Relaxed crystal structures

TiSn2O4 (P42/mbc), relaxed in r2SCAN:
{"group": "P4_2/mbc", "cell": {"a": 8.535, "c": 5.922}, "sites": [["Ti", "4d", 0, 0.5, 0.25], ["Sn", "8h", 0.148, 0.1633, 0], ["O", "8g", 0.3366, 0.8366, 0.25], ["O", "8h", 0.0979, 0.6191, 0]]}

MgTiO3 (R-3), relaxed in r2SCAN:
{"group": "R-3", "cell": {"a": 5.054, "c": 13.879}, "sites": [["Mg", "6c", 0, 0, 0.1454], ["Ti", "6c", 0, 0, 0.356], ["O", "18f", 0.0177, 0.3717, 0.92]]}

Sc2Ti2O7 (C2/m), relaxed in r2SCAN:
{"group": "C2/m", "cell": {"a": 6.364, "b": 8.892, "c": 5.171, "beta": 100.38}, "sites": [["Sc", "4g", 0, 0.3126, 0], ["Ti", "4i", 0.2542, 0, 0.395], ["O", "2c", 0, 0, 0.5], ["O", "4i", 0.4318, 0, 0.7315], ["O", "8j", 0.2288, 0.1724, 0.1996]]}

Sc2Ti2O7 (Fd-3m), relaxed in r2SCAN:
{"group": "Fd-3m", "origin": 2, "cell": {"a": 9.797}, "sites": [["Sc", "16d", 0.5, 0.5, 0.5], ["Ti", "16c", 0, 0, 0], ["O", "48f", 0.3373, 0.125, 0.125], ["O", "8b", 0.375, 0.375, 0.375]]}

AlTi2O5 (Cmcm), relaxed in r2SCAN:
{"group": "Cmcm", "cell": {"a": 3.714, "b": 9.712, "c": 9.615}, "sites": [["Al", "4c", 0, 0.1915, 0.25], ["Ti", "8f", 0, 0.1319, 0.5693], ["O", "4c", 0, 0.7415, 0.25], ["O", "8f", 0, 0.0542, 0.1182], ["O", "8f", 0, 0.3127, 0.085]]}
